Relaxed structures: Pnnm Pd2B(110) on P21/c HfO2(11-1)

4 cells of Pd2B(110) on 2 of HfO2(11-1), with [1-10] along [101]; the film is strained by +3.9% and −3.9% in the plane and −0.2% along its normal. The learned potential PET-MAD placed the film on the substrate, for up to three pairs of terminations. DFT then relaxed up to 6 Å on each side of the interface, with the rest of the substrate held and the rest of the film rigid, and the same atoms of each slab alone.

The interface (32 B, 48 Hf, 96 O and 64 Pd atoms), relaxed in r2SCAN+rVV10:
240
Lattice="6.7011 0 0 -0.268 13.0119 0 0 0 46.08" pbc="T T F"
O 4.355 2.137 6.796
O 0.871 8.643 6.796
O 1.393 1.304 7.242
O 4.61 7.81 7.242
O 6.086 4.485 7.341
O 2.601 10.991 7.341
O 5.948 0.157 7.746
Hf 6.097 2.254 7.691
O 2.463 6.662 7.746
Hf 2.613 8.76 7.691
O 3.078 4.288 7.904
O 6.294 10.794 7.904
Hf 4.458 5.872 7.965
Hf 0.974 12.378 7.965
Hf 2.988 2.244 8.227
Hf 6.205 8.75 8.227
Hf 1.156 5.16 8.252
Hf 4.373 11.666 8.252
O 3.2 0.106 8.75
O 6.416 6.612 8.75
O 1.008 3.191 8.954
O 4.224 9.697 8.954
O 4.912 2.403 9.286
O 1.428 8.909 9.286
O 4.22 6.134 9.927
O 0.735 12.64 9.927
O 1.455 5.437 10.309
O 4.672 11.943 10.309
O 2.738 2.02 10.527
O 5.955 8.526 10.527
Hf 6.169 6.36 10.85
Hf 2.684 12.866 10.85
O 5.993 4.32 11.006
O 2.509 10.826 11.006
Hf 1.229 3.392 11.09
Hf 4.445 9.898 11.09
Hf 4.686 2.76 11.279
Hf 1.202 9.266 11.279
O 6.627 1.845 11.393
O 3.143 8.351 11.393
Hf 2.943 6.339 11.556
Hf 6.16 12.845 11.556
O 3.189 4.167 11.855
O 6.406 10.673 11.855
O 4.451 0.744 12.064
O 0.967 7.249 12.064
O 4.879 6.458 12.434
O 1.394 12.964 12.434
O 1.018 3.814 13.103
O 4.235 10.32 13.103
O 4.93 3.023 13.474
O 1.446 9.529 13.474
O 2.709 6.116 13.683
O 5.926 12.622 13.683
Hf 2.956 3.932 13.992
Hf 6.173 10.438 13.992
O 2.761 1.908 14.133
O 5.977 8.414 14.133
Hf 4.698 1.02 14.252
Hf 1.214 7.525 14.252
Hf 1.467 0.35 14.424
Hf 4.683 6.856 14.424
O -0.08 5.967 14.543
O 3.136 12.473 14.543
Hf 6.426 3.943 14.684
Hf 2.941 10.449 14.684
O -0.029 1.759 14.993
O 3.188 8.265 14.993
O 4.452 4.853 15.202
O 0.967 11.358 15.202
O 1.662 4.062 15.572
O 4.879 10.568 15.572
O 4.503 1.417 16.242
O 1.018 7.923 16.242
O 1.714 0.626 16.612
O 4.93 7.132 16.612
O 6.194 3.72 16.821
O 2.709 10.225 16.821
Hf 6.441 1.535 17.131
Hf 2.956 8.041 17.131
O 2.761 6.017 17.271
O 5.977 12.523 17.271
Hf 4.698 5.129 17.39
Hf 1.214 11.635 17.39
Hf 1.467 4.459 17.562
Hf 4.683 10.965 17.562
O 3.404 3.57 17.682
O -0.08 10.076 17.682
Hf 3.209 1.546 17.822
Hf 6.426 8.052 17.822
O -0.029 5.868 18.132
O 3.188 12.374 18.132
O 1.235 2.456 18.34
O 4.452 8.962 18.34
O 5.147 1.665 18.711
O 1.662 8.171 18.711
O 4.503 5.526 19.38
O 1.018 12.032 19.38
O 1.702 4.744 19.75
O 4.922 11.257 19.762
O 2.978 1.309 19.966
O 6.192 7.826 19.961
Hf 6.432 5.646 20.267
Hf 2.952 12.153 20.274
O 6.235 3.632 20.42
O 2.744 10.138 20.4
Hf 1.482 2.725 20.525
Hf 4.684 9.233 20.529
Hf 4.944 2.082 20.721
Hf 1.459 8.583 20.703
O 0.178 1.165 20.806
O 3.388 7.673 20.795
Hf 3.207 5.64 20.955
Hf 6.435 12.156 20.971
O 3.44 3.466 21.263
O -0.051 9.97 21.273
O 4.716 0.045 21.525
O 1.228 6.555 21.504
O 5.144 5.86 21.861
O 1.681 12.334 21.899
O 1.272 3.081 22.506
O 4.455 9.615 22.511
O 1.681 8.784 22.841
O 5.167 2.305 22.867
O 2.961 5.381 23.057
O 6.193 11.885 23.084
Hf 3.183 3.213 23.505
Hf 6.453 9.747 23.45
Hf 4.998 0.309 23.608
Hf 1.52 6.812 23.589
O 3.083 1.175 23.811
Hf 4.895 6.149 23.839
O 6.289 7.704 23.818
O 0.209 5.303 23.916
Hf 1.478 12.602 23.898
Hf 0.045 3.261 24.105
Hf 3.258 9.698 24.133
O 3.461 11.797 24.071
O 0.162 1.039 24.348
O 3.349 7.539 24.373
O 4.75 4.189 24.51
O 1.318 10.624 24.487
O 1.859 3.348 24.97
O 5.108 9.79 24.962
Pd 6.154 1.331 26.402
Pd 5.998 7.92 26.387
Pd 5.518 4.666 26.543
Pd 5.678 11.223 26.54
Pd 1.608 3.093 27.262
Pd 1.357 12.74 27.347
Pd 1.511 6.235 27.375
Pd 1.445 9.564 27.352
B 6.145 6.303 27.638
B 2.822 1.399 27.654
B 6.231 3.023 27.664
B 3.026 4.664 27.658
B 2.701 7.926 27.656
B 6.086 9.537 27.749
B 2.763 11.174 27.653
B 6.015 12.763 27.819
Pd 3.931 12.855 28.024
Pd 4.161 2.905 28.12
Pd 4.078 6.419 28.085
Pd 4.018 9.517 28.077
Pd 6.499 1.435 29.089
Pd 6.434 4.652 29.069
Pd 6.372 7.901 29.084
Pd 6.339 11.139 29.148
Pd 2.487 1.381 29.794
Pd 2.487 4.614 29.751
Pd 2.378 7.894 29.802
Pd 2.363 11.138 29.783
Pd 4.697 6.247 30.822
Pd 4.629 9.493 30.834
Pd 4.564 12.767 30.791
Pd 4.754 2.998 30.86
B 6.046 4.637 31.142
B 2.657 6.249 31.131
B 2.527 12.761 31.148
B 6.123 1.388 31.163
B 2.712 3.006 31.153
B 5.993 7.882 31.152
B 2.592 9.514 31.166
B 5.902 11.143 31.183
Pd 0.686 3.035 31.512
Pd 0.627 6.263 31.491
Pd 0.559 9.525 31.5
Pd 0.489 12.784 31.504
Pd 2.963 1.376 32.537
Pd 2.896 4.629 32.537
Pd 2.829 7.882 32.537
Pd 2.762 11.135 32.537
Pd 5.669 1.379 33.23
Pd 5.602 4.632 33.23
Pd 5.535 7.885 33.23
Pd 5.468 11.138 33.23
Pd 1.15 2.983 34.288
Pd 1.083 6.236 34.288
Pd 1.016 9.489 34.288
Pd 0.949 12.742 34.288
B 2.498 1.372 34.596
B 5.822 3.01 34.613
B 2.431 4.625 34.596
B 5.755 6.263 34.613
B 2.364 7.878 34.596
B 5.688 9.516 34.613
B 2.297 11.131 34.596
B 5.621 12.769 34.613
Pd 3.788 3.014 34.924
Pd 3.721 6.267 34.924
Pd 3.654 9.52 34.924
Pd 3.587 12.773 34.924
Pd 6.075 1.384 35.986
Pd 6.008 4.637 35.986
Pd 5.941 7.89 35.986
Pd 5.874 11.143 35.986
Pd 2.101 1.364 36.64
Pd 2.034 4.617 36.64
Pd 1.967 7.87 36.64
Pd 1.9 11.123 36.64
Pd 4.375 2.987 37.71
Pd 4.308 6.24 37.71
Pd 4.241 9.493 37.71
Pd 4.174 12.746 37.71
B 5.681 1.369 38.11
B 2.314 2.995 38.054
B 5.614 4.622 38.11
B 2.247 6.248 38.054
B 5.547 7.875 38.11
B 2.18 9.501 38.054
B 5.48 11.127 38.11
B 2.113 12.754 38.054
Pd 0.254 3.001 38.424
Pd 0.187 6.254 38.424
Pd 0.12 9.507 38.424
Pd 0.053 12.76 38.424
Pd 2.577 1.373 39.294
Pd 2.51 4.626 39.294
Pd 2.443 7.879 39.294
Pd 2.376 11.132 39.294

The strained slab of Pnnm Pd2B(110) alone (32 B and 64 Pd atoms), relaxed in r2SCAN+rVV10:
96
Lattice="6.7011 0 0 -0.268 13.0119 0 0 0 25.92" pbc="T T F"
Pd 6.018 1.393 6.55
Pd 5.956 4.646 6.548
Pd 5.887 7.899 6.548
Pd 5.822 11.152 6.548
Pd 1.608 3.011 7.463
Pd 1.54 6.265 7.463
Pd 1.473 9.517 7.462
Pd 1.407 12.771 7.462
B 2.965 1.394 7.718
B 2.896 4.647 7.719
B 2.831 7.9 7.718
B 2.763 11.153 7.719
B 6.254 3.024 7.779
B 6.187 6.277 7.78
B 6.12 9.53 7.779
B 6.053 12.783 7.78
Pd 4.196 3.029 8.121
Pd 4.129 6.281 8.121
Pd 4.062 9.534 8.121
Pd 3.994 12.786 8.121
Pd 6.563 1.401 9.195
Pd 6.496 4.654 9.194
Pd 6.428 7.908 9.194
Pd 6.362 11.16 9.194
Pd 2.591 1.372 9.858
Pd 2.523 4.625 9.859
Pd 2.456 7.878 9.859
Pd 2.389 11.131 9.859
Pd 4.812 2.999 10.889
Pd 4.745 6.252 10.888
Pd 4.678 9.506 10.888
Pd 4.612 12.758 10.888
B 6.163 1.387 11.236
B 2.774 3.003 11.226
B 6.096 4.64 11.235
B 2.707 6.256 11.226
B 6.029 7.893 11.235
B 2.64 9.509 11.226
B 5.962 11.146 11.235
B 2.573 12.762 11.226
Pd 0.743 3.026 11.588
Pd 0.676 6.279 11.588
Pd 0.609 9.532 11.588
Pd 0.542 12.785 11.588
Pd 3.023 1.381 12.614
Pd 2.957 4.634 12.614
Pd 2.889 7.887 12.614
Pd 2.822 11.14 12.614
Pd 5.729 1.385 13.307
Pd 5.662 4.638 13.307
Pd 5.595 7.891 13.307
Pd 5.528 11.144 13.307
Pd 1.21 2.989 14.364
Pd 1.143 6.242 14.364
Pd 1.076 9.495 14.364
Pd 1.009 12.748 14.364
B 2.558 1.377 14.672
B 5.882 3.015 14.69
B 2.491 4.63 14.672
B 5.815 6.268 14.69
B 2.424 7.883 14.672
B 5.748 9.521 14.69
B 2.357 11.136 14.672
B 5.681 12.774 14.69
Pd 3.848 3.019 15
Pd 3.781 6.272 15
Pd 3.714 9.525 15
Pd 3.647 12.778 15
Pd 6.136 1.39 16.062
Pd 6.069 4.643 16.062
Pd 6.002 7.896 16.062
Pd 5.935 11.149 16.062
Pd 2.161 1.37 16.716
Pd 2.094 4.623 16.716
Pd 2.027 7.876 16.716
Pd 1.96 11.129 16.716
Pd 4.435 2.993 17.787
Pd 4.368 6.246 17.787
Pd 4.301 9.499 17.787
Pd 4.234 12.752 17.787
B 2.374 3.001 18.131
B 2.307 6.254 18.131
B 2.24 9.507 18.131
B 2.173 12.76 18.131
B 5.741 1.374 18.186
B 5.674 4.627 18.186
B 5.607 7.88 18.186
B 5.54 11.133 18.186
Pd 0.314 3.007 18.5
Pd 0.247 6.26 18.5
Pd 0.18 9.513 18.5
Pd 0.113 12.766 18.5
Pd 2.637 1.379 19.37
Pd 2.57 4.632 19.37
Pd 2.503 7.885 19.37
Pd 2.436 11.138 19.37
